Relaxed surfaces of Bi2Si3O9 (P63/m)

Miller indices refer to the conventional cell with roughly a = 6.8 Å, c = 9.5 Å. A slab's termination, or an adsorbate's site, needn't be the most stable one. Unless it was free, the lattice is the bulk crystal's, which may come from another functional.

A (0001) slab (4 Bi, 18 O and 6 Si atoms), relaxed in r2SCAN:
28
Lattice="6.8436 0 0 -3.4218 5.9267 0 0 0 24.4499" pbc="T T F"
Bi 0 3.951 7.465
O 0.802 2.381 8.489
O -1.761 4.041 8.489
O 0.959 5.431 8.489
O 1.49 0.327 9.946
O 5.815 1.127 9.946
Si 0.518 1.639 9.903
O 2.96 4.473 9.946
Si -2.261 4.659 9.903
Si 1.743 5.556 9.903
O 0.917 2.513 11.189
O -1.704 3.876 11.189
O 0.787 5.464 11.189
Bi 3.422 1.976 11.933
Bi 0 3.951 12.517
O 2.635 0.463 13.261
O 5.126 2.05 13.261
O 2.505 3.414 13.261
Si 1.678 0.371 14.547
Si 5.683 1.268 14.547
O 0.462 1.454 14.504
Si 2.904 4.288 14.547
O -2.394 4.8 14.504
O 1.932 5.6 14.504
O 2.463 0.495 15.961
O 5.183 1.885 15.961
O 2.619 3.546 15.961
Bi 3.422 1.976 16.985

A (0001) slab with OH added as an adsorbate (4 Bi, 1 H, 19 O and 6 Si atoms, net moment 1 μB), relaxed in r2SCAN with the first 14 atoms held:
30
Lattice="6.8436 0 0 -3.4218 5.9267 0 0 0 24.4499" pbc="T T F"
Bi 0 3.951 6.215
O 0.802 2.381 7.239
O -1.761 4.041 7.239
O 0.959 5.431 7.239
O 1.49 0.327 8.696
O 5.815 1.127 8.696
Si 0.518 1.639 8.653
O 2.96 4.473 8.696
Si -2.261 4.659 8.653
Si 1.743 5.556 8.653
O 0.917 2.513 9.939
O -1.704 3.876 9.939
O 0.787 5.464 9.939
Bi 3.422 1.976 10.683
Bi 0.003 3.949 11.267
O 2.636 0.481 12.034
O 5.142 2.052 12
O 2.504 3.444 11.974
O -2.403 4.794 13.244
Si 1.674 0.363 13.314
Si 5.684 1.278 13.299
O 0.467 1.456 13.286
Si 2.888 4.293 13.283
O 1.928 5.612 13.25
O 2.475 0.397 14.736
O 5.172 1.918 14.697
O 2.565 3.522 14.666
Bi 3.418 2.01 15.735
H -1.499 3.309 16.777
O 4.504 3.196 17.253

A (0001) slab (4 Bi, 18 O and 6 Si atoms), relaxed in HSE06+D4 with the first 14 atoms held:
28
Lattice="6.8436 0 0 -3.4218 5.9267 0 0 0 24.4499" pbc="T T F"
Bi 0 3.951 6.215
O 0.802 2.381 7.239
O -1.761 4.041 7.239
O 0.959 5.431 7.239
O 1.49 0.327 8.696
O 5.815 1.127 8.696
Si 0.518 1.639 8.653
O 2.96 4.473 8.696
Si -2.261 4.659 8.653
Si 1.743 5.556 8.653
O 0.917 2.513 9.939
O -1.704 3.876 9.939
O 0.787 5.464 9.939
Bi 3.422 1.976 10.683
Bi 0 3.951 11.243
O 2.632 0.464 11.984
O 5.126 2.048 11.984
O 2.507 3.415 11.984
O 0.461 1.453 13.222
O -2.394 4.801 13.222
O 1.933 5.6 13.222
Si 1.675 0.371 13.265
Si 5.685 1.265 13.265
Si 2.905 4.291 13.265
O 2.46 0.499 14.676
O 5.182 1.881 14.676
O 2.624 3.547 14.676
Bi 3.422 1.976 15.682

A (0001) slab with OH added as an adsorbate (4 Bi, 1 H, 19 O and 6 Si atoms, net moment 1 μB), relaxed in HSE06+D4 with the first 14 atoms held:
30
Lattice="6.8436 0 0 -3.4218 5.9267 0 0 0 24.4499" pbc="T T F"
Bi 0 3.951 6.215
O 0.802 2.381 7.239
O -1.761 4.041 7.239
O 0.959 5.431 7.239
O 1.49 0.327 8.696
O 5.815 1.127 8.696
Si 0.518 1.639 8.653
O 2.96 4.473 8.696
Si -2.261 4.659 8.653
Si 1.743 5.556 8.653
O 0.917 2.513 9.939
O -1.704 3.876 9.939
O 0.787 5.464 9.939
Bi 3.422 1.976 10.683
Bi 0.002 3.948 11.241
O 2.643 0.49 12.017
O 5.142 2.047 11.968
O 2.512 3.44 11.951
O 0.467 1.455 13.244
Si 2.895 4.299 13.247
O -2.401 4.799 13.208
O 1.932 5.612 13.212
Si 1.672 0.365 13.282
Si 5.689 1.274 13.258
O 2.58 3.532 14.632
O 2.456 0.42 14.709
O 5.169 1.91 14.652
Bi 3.418 2.006 15.667
H -1.516 3.247 16.796
O 4.479 3.13 17.255

A (0001) slab (4 Bi, 18 O and 6 Si atoms), relaxed in RPBE:
28
Lattice="7.0495 0 0 -3.5247 6.105 0 0 0 24.5886" pbc="T T F"
Bi 0 4.07 7.451
O 0.804 2.42 8.432
O -1.831 4.199 8.432
O 1.027 5.591 8.432
O 1.515 0.329 9.913
O 6.007 1.147 9.913
Si 0.531 1.657 9.866
O 3.052 4.629 9.913
Si -2.355 4.817 9.866
Si 1.824 5.736 9.866
O 0.937 2.556 11.169
O -1.78 4.016 11.169
O 0.843 5.639 11.169
Bi 3.525 2.035 12.163
Bi 0 4.07 12.426
O 2.682 0.466 13.42
O 5.305 2.089 13.42
O 2.588 3.55 13.42
Si 1.701 0.369 14.723
Si 5.879 1.288 14.723
O 0.473 1.476 14.675
Si 2.994 4.448 14.723
O -2.482 4.958 14.675
O 2.01 5.776 14.675
O 2.498 0.514 16.157
O 5.356 1.906 16.157
O 2.721 3.685 16.157
Bi 3.525 2.035 17.137

A (0001) slab with H added as an adsorbate (4 Bi, 1 H, 18 O and 6 Si atoms, net moment 1 μB), relaxed in RPBE with the first 18 atoms held:
29
Lattice="7.0495 0 0 -3.5247 6.105 0 0 0 24.5886" pbc="T T F"
Bi 0 4.07 6.201
O 0.804 2.42 7.182
O -1.831 4.199 7.182
O 1.027 5.591 7.182
Si 0.531 1.657 8.616
Si -2.355 4.817 8.616
Si 1.824 5.736 8.616
O 1.515 0.329 8.663
O 6.007 1.147 8.663
O 3.052 4.629 8.663
O 0.937 2.556 9.919
O -1.78 4.016 9.919
O 0.843 5.639 9.919
Bi 3.525 2.035 10.913
Bi 0 4.07 11.176
O 2.682 0.466 12.17
O 5.305 2.089 12.17
O 2.588 3.55 12.17
O 0.47 1.473 13.356
O -2.455 4.947 13.355
Si 1.696 0.366 13.459
Si 5.878 1.289 13.472
Si 3.029 4.434 13.474
O 2.039 5.766 13.499
O 2.401 0.587 14.93
O 5.441 1.949 14.916
H 4.729 2.619 14.898
O 2.995 3.625 14.904
Bi 1.896 2.271 16.099

A (0001) slab (4 Bi, 18 O and 6 Si atoms), relaxed in RPBE with the first 18 atoms held:
28
Lattice="7.0495 0 0 -3.5247 6.105 0 0 0 24.5886" pbc="T T F"
Bi 0 4.07 6.201
O 0.804 2.42 7.182
O -1.831 4.199 7.182
O 1.027 5.591 7.182
Si 0.531 1.657 8.616
Si -2.355 4.817 8.616
Si 1.824 5.736 8.616
O 1.515 0.329 8.663
O 6.007 1.147 8.663
O 3.052 4.629 8.663
O 0.937 2.556 9.919
O -1.78 4.016 9.919
O 0.843 5.639 9.919
Bi 3.525 2.035 10.913
Bi 0 4.07 11.176
O 2.682 0.466 12.17
O 5.305 2.089 12.17
O 2.588 3.55 12.17
O 0.522 1.412 12.925
Si 1.643 0.315 13.392
Si 6.006 1.341 13.421
Si 2.89 4.454 13.502
O -2.554 4.906 13.5
O 1.999 5.865 13.484
O 2.118 0.719 14.928
O -0.924 2.073 14.912
O 2.412 3.697 14.883
Bi 1.069 2.333 15.771
